Relaxed point defects in PbHfO3 (R3c)

Each is one defect in a periodic cell, named by the atoms that it adds and removes. Nearby atoms may have rearranged, and its site needn't be the most stable one. Unless it was free, the lattice is the bulk crystal's, which may come from another functional.

Sc in place of one Hf atom (Hf11O36Pb12Sc, charge +1), loosely relaxed in r2SCAN:
60
Lattice="5.8416 -6.7453 -4.8198 -2.9208 8.4316 -4.8198 5.8416 6.7453 4.8198" pbc="T T T"
O 2.034 2.168 -7.987
Hf 2.94 5.22 -6.999
O 4.317 3.977 -6.113
O 1.428 4.194 -6.089
O 4.362 -0.913 -6.031
O 6.032 1.739 -5.976
O 3.096 6.815 -5.963
Pb 2.842 1.814 -5.616
Pb 5.889 6.954 -5.571
Pb 0.021 6.779 -5.509
Sc -2.75 8.368 -4.854
Hf 0.001 3.372 -4.682
Hf 5.838 3.457 -4.684
Hf 2.922 -1.668 -4.62
Hf 2.942 8.461 -4.628
O 7.277 -2.848 -3.665
O 4.484 -2.706 -3.677
O 7.414 2.61 -3.66
O 5.918 5.243 -3.68
O -1.197 7.695 -3.674
O 1.63 2.647 -3.636
O 0.012 5.125 -3.638
O 4.614 7.752 -3.644
O 2.878 0.018 -3.544
O 4.51 2.423 -3.533
O 1.581 7.425 -3.543
O 7.417 7.538 -3.517
Pb 5.838 0.321 -3.2
Pb 0.1 10.167 -3.172
Pb 5.786 10.21 -3.185
Pb 2.764 5.041 -3.128
Pb 8.676 5.038 -3.09
Hf -0.007 6.81 -2.254
Hf 2.951 1.707 -2.244
Hf 8.784 1.702 -2.246
Hf 5.758 6.731 -2.17
Hf 2.938 11.81 -2.248
O 7.165 0.933 -1.251
O 1.33 1.024 -1.258
O 8.825 3.46 -1.255
O 1.346 11.008 -1.264
O 10.165 0.646 -1.223
O 4.37 0.701 -1.155
O 3.071 3.451 -1.212
O 1.402 5.664 -1.216
O 7.315 5.787 -1.196
O 4.223 5.963 -1.196
O 4.391 10.826 -1.203
O 5.975 8.452 -1.146
Pb -0.05 3.656 -0.914
Pb 5.841 3.402 -0.718
Pb 2.871 8.459 -0.715
Hf 2.899 5.027 0.19
O 5.718 1.774 1.184
O 7.294 4.086 1.175
O 4.468 4.275 1.21
O 2.737 6.809 1.173
O 4.425 9.14 1.23
Pb 5.843 6.833 1.668
O 6.024 5.101 3.564

Sc in place of one Hf atom (Hf11O36Pb12Sc, charge +3), loosely relaxed in r2SCAN:
60
Lattice="5.8416 -6.7453 -4.8198 -2.9208 8.4316 -4.8198 5.8416 6.7453 4.8198" pbc="T T T"
Sc 2.944 1.659 -9.384
Hf 2.952 5.035 -7.059
O 6.227 1.815 -6.042
O 4.282 3.849 -6.032
O 3.608 6.77 -5.958
O 1.336 4.364 -5.939
O 4.268 -0.612 -5.836
Pb 2.852 1.732 -5.579
Pb -0.02 6.736 -5.559
Pb 5.838 6.746 -5.344
Hf 5.791 3.346 -4.657
Hf 2.931 -1.73 -4.635
Hf 0.04 3.345 -4.603
Hf 2.897 8.515 -4.648
O 7.567 2.824 -3.659
O 5.532 5.163 -3.691
O 7.313 7.22 -3.679
O 4.621 7.816 -3.667
O 5.566 -4.946 -3.618
O 7.4 -2.731 -3.577
O 2.222 -0.031 -3.55
O 4.482 2.211 -3.601
O 1.73 2.739 -3.621
O 1.6 7.331 -3.603
O -1.253 7.743 -3.565
O -0.195 5.028 -3.47
O 4.484 -2.273 -3.417
Pb 5.861 -0.078 -3.22
Pb 8.713 5.085 -3.188
Pb 2.833 5.162 -3.228
Pb -0.093 10.072 -3.211
Pb 5.948 10.133 -3.152
Hf 8.677 1.664 -2.271
Hf 2.925 1.723 -2.225
Hf -0.027 6.724 -2.21
Hf 5.831 6.751 -2.168
Hf 2.986 11.81 -2.223
O 9.871 0.158 -1.273
O 1.118 1.102 -1.286
O 7.245 5.597 -1.254
O 4.189 6.051 -1.265
O 4.269 0.473 -1.231
O 7.064 1.124 -1.211
O 9.066 3.377 -1.178
O 1.461 5.733 -1.189
O 6.089 8.501 -1.203
O 1.1 11.609 -1.23
O 3.136 3.337 -1.055
O 4.239 10.788 -1.029
Pb 0.054 3.36 -0.778
Pb 5.902 3.462 -0.779
Pb 2.833 8.3 -0.849
Hf 2.923 5.088 0.168
O 2.547 6.889 1.104
O 7.375 3.852 1.178
O 4.768 4.86 1.219
O 5.487 1.783 1.268
O 4.785 8.636 1.421
Pb 5.852 6.714 1.923
O 6.257 5.201 3.52

Sc in place of one Hf atom (Hf11O36Pb12Sc, charge +2, atomic moments summing to 0.9 μB), loosely relaxed in r2SCAN:
60
Lattice="5.8416 -6.7453 -4.8198 -2.9208 8.4316 -4.8198 5.8416 6.7453 4.8198" pbc="T T T"
Sc 2.941 1.677 -9.38
Hf 2.935 5.055 -7.041
O 6.165 1.776 -6.028
O 4.307 3.928 -6.01
O 1.327 4.334 -5.977
O 3.246 6.806 -5.976
O 4.229 -0.628 -5.879
Pb 2.878 1.748 -5.579
Pb 5.867 6.748 -5.452
Pb -0.023 6.756 -5.537
Hf 2.897 8.477 -4.651
Hf 2.907 -1.728 -4.649
Hf 0.04 3.346 -4.619
Hf 5.824 3.356 -4.649
O 7.567 2.784 -3.652
O 5.574 -4.94 -3.618
O 7.387 -2.699 -3.552
O 2.231 -0.014 -3.566
O 4.465 2.212 -3.611
O 1.722 2.742 -3.631
O 5.6 5.116 -3.638
O 7.319 7.291 -3.645
O 1.551 7.373 -3.578
O -1.252 7.732 -3.572
O 4.533 7.758 -3.622
O 4.483 -2.305 -3.493
O -0.184 5.048 -3.509
Pb 5.853 -0.076 -3.182
Pb 8.678 5.114 -3.179
Pb 2.856 5.171 -3.197
Pb -0.053 10.05 -3.16
Pb 5.944 10.106 -3.149
Hf 8.709 1.673 -2.265
Hf 2.931 1.75 -2.224
Hf -0.038 6.714 -2.206
Hf 5.822 6.749 -2.214
Hf 2.995 11.778 -2.224
O 10.075 0.414 -1.269
O 1.186 1.092 -1.266
O 7.234 5.609 -1.255
O 4.27 0.538 -1.234
O 7.125 1.057 -1.196
O 9.039 3.411 -1.209
O 1.457 5.742 -1.181
O 4.193 6.051 -1.243
O 6.101 8.498 -1.224
O 1.24 11.287 -1.222
O 3.133 3.378 -1.073
O 4.293 10.762 -1.084
Pb 5.908 3.43 -0.761
Pb 2.828 8.309 -0.825
Pb 0.04 3.324 -0.729
Hf 2.92 5.095 0.179
O 2.59 6.871 1.145
O 5.499 1.805 1.212
O 7.375 3.862 1.161
O 4.733 4.81 1.253
O 4.754 8.679 1.326
Pb 5.858 6.732 1.961
O 6.211 5.167 3.545

Sc in place of one Hf atom (Hf25O78Pb26Sc, charge -1), relaxed in r2SCAN:
130
Lattice="11.6831 -3.3726 4.8198 8.7623 1.6863 -9.6397 2.9208 8.4316 9.6397" pbc="T T T"
Sc 8.765 1.689 -9.433
O 11.858 1.753 -6.026
O 10.195 4.026 -6.033
Pb 8.768 1.689 -5.523
Pb 14.611 1.688 -5.512
Hf 11.689 3.37 -4.638
O 8.595 0.069 -3.624
O 14.429 0.069 -3.627
O 10.249 2.346 -3.626
O 16.089 2.354 -3.628
O 7.453 2.641 -3.629
O 13.29 2.64 -3.623
O 11.512 5.122 -3.632
Pb 11.692 0.004 -3.103
Pb 17.596 -0.014 -3.117
Pb 8.762 5.066 -3.099
Hf 8.765 1.687 -2.228
Hf 14.616 1.68 -2.228
Hf 11.686 6.737 -2.231
O 17.705 -1.614 -1.214
O 4.358 0.667 -1.212
O 10.203 0.667 -1.215
O 16.043 0.663 -1.208
O 7.159 0.956 -1.22
O 13.001 0.954 -1.221
O 18.843 0.965 -1.206
O 8.928 3.441 -1.218
O 14.773 3.436 -1.215
O 13.119 5.711 -1.218
O 10.081 6.009 -1.212
O 11.862 8.479 -1.228
Pb 14.61 -1.679 -0.694
Pb 5.843 3.378 -0.692
Pb 11.687 3.38 -0.69
Pb 17.526 3.38 -0.695
Hf 5.837 -0.002 0.183
Hf 11.688 0.002 0.185
Hf 17.528 0.007 0.182
Hf 8.763 5.064 0.187
Hf 14.606 5.066 0.18
O 4.427 -1.026 1.216
O 10.243 -1.006 1.195
O 16.1 -1.025 1.189
O 7.449 -0.723 1.183
O 13.301 -0.723 1.185
O 5.675 1.757 1.191
O 11.521 1.759 1.191
O 17.359 1.759 1.197
O 7.329 4.029 1.193
O 13.172 4.031 1.189
O 19.008 4.037 1.192
O 4.531 4.334 1.189
O 10.369 4.322 1.189
O 16.207 4.323 1.193
O 8.585 6.795 1.218
O 14.437 6.813 1.198
O 10.236 9.045 1.214
O 13.338 9.396 1.209
Pb 2.879 1.644 1.703
Pb 8.77 1.696 1.719
Pb 14.603 1.701 1.717
Pb 11.671 6.813 1.705
Pb 17.518 6.75 1.717
Hf 8.756 -1.68 2.587
Hf 14.611 -1.678 2.589
Hf 5.834 3.369 2.59
Hf 11.688 3.38 2.595
Hf 17.532 3.38 2.599
Hf 8.763 8.431 2.596
Hf 14.607 8.43 2.597
O 10.17 -2.71 3.596
O 13.013 -2.395 3.592
O 8.926 0.072 3.606
O 14.78 0.078 3.6
O 18.958 2.337 3.604
O 7.273 2.352 3.603
O 13.134 2.369 3.6
O 4.235 2.64 3.607
O 15.926 2.647 3.606
O 10.072 2.655 3.599
O 6.008 5.129 3.599
O 11.85 5.13 3.609
O 17.679 5.135 3.601
O 10.191 7.403 3.622
O 16.038 7.397 3.613
O 7.147 7.7 3.606
O 12.991 7.706 3.605
O 18.831 7.709 3.6
Pb 11.683 -0.096 4.147
Pb 8.767 5.063 4.123
Pb 14.61 5.058 4.126
Pb 20.546 5.112 4.15
Hf 8.769 1.69 5.001
Hf 14.601 1.688 5
Hf 5.841 6.747 5.004
Hf 11.685 6.741 5.004
Hf 17.532 6.741 5.004
O 11.48 -1.577 6.03
O 13.174 0.663 6.019
O 10.359 0.976 6.031
O 8.593 3.447 6.009
O 14.44 3.442 6.018
O 4.409 5.708 6.008
O 10.251 5.718 6.02
O 16.093 5.72 6.02
O 7.449 6.012 6.009
O 13.293 6.012 6.014
O 19.134 6.016 6.018
O 5.692 8.503 6.014
Pb 5.849 3.369 6.537
Pb 11.68 3.372 6.531
Pb 17.536 3.372 6.533
Pb 8.765 8.43 6.538
Hf 11.686 0.005 7.413
Hf 8.757 5.061 7.415
Hf 14.606 5.058 7.417
O 11.855 1.768 8.425
O 10.196 4.034 8.422
O 16.039 4.031 8.426
O 7.163 4.308 8.418
O 12.995 4.33 8.421
O 8.941 6.818 8.42
O 14.771 6.819 8.42
Pb 14.608 1.69 8.946
Pb 11.688 6.753 8.946
Pb 5.755 6.806 8.968
Hf 11.686 3.376 9.823
O 13.28 2.624 10.833
O 11.504 5.135 10.827
Pb 14.604 5.062 11.438
